Relaxed structures: Fm-3m Al(100) on P4/nmm CaHI(001)

2 cells of Al(100) on 1 of CaHI(001), with [010] along [100]; the film is strained by +0.9% and +0.9% in the plane and −0.8% along its normal. The learned potential PET-MAD placed the film on the substrate, for up to three pairs of terminations. DFT then relaxed up to 6 Å on each side of the interface, with the rest of the substrate held and the rest of the film rigid, and the same atoms of each slab alone.

The interface (Al12Ca6H6I6), relaxed in r2SCAN+rVV10:
30
Lattice="4.0116 0 0 0 4.0116 0 0 0 50.4" pbc="T T F"
I 2.009 4.011 6.867
Ca 0.002 2.004 8.46
H 0.002 0 9.673
H 2.004 2.005 9.673
Ca 2.006 0 10.885
I 0 2.006 12.457
I 2.006 0 15.641
Ca 0 2.006 17.213
H 0 0 18.428
H 2.006 2.006 18.428
Ca 2.006 0 19.642
I 0 2.006 21.214
I 2.006 0 24.399
Ca 0 2.005 25.95
H 2.006 2.005 27.148
H 0 4.011 27.148
Ca 2.006 4.011 28.337
I 0 2.005 29.903
Al 3.988 1.951 33.575
Al 1.983 3.957 33.57
Al 1.983 1.951 35.571
Al 3.989 3.957 35.571
Al 3.989 1.951 37.562
Al 1.983 3.957 37.565
Al 1.983 1.951 39.652
Al 3.988 3.957 39.652
Al 3.989 1.95 41.651
Al 1.983 3.956 41.651
Al 1.984 1.949 43.667
Al 3.99 3.955 43.667

The strained slab of Fm-3m Al(100) alone (Al12), relaxed in r2SCAN+rVV10:
12
Lattice="4.0116 0 0 0 4.0116 0 0 0 23.04" pbc="T T F"
Al 3.99 1.951 6.44
Al 1.984 3.957 6.44
Al 1.984 1.951 8.441
Al 3.99 3.957 8.441
Al 3.99 1.951 10.434
Al 1.984 3.957 10.434
Al 1.983 1.951 12.522
Al 3.989 3.957 12.522
Al 3.989 1.95 14.521
Al 1.984 3.956 14.521
Al 1.985 1.949 16.538
Al 3.99 3.955 16.538
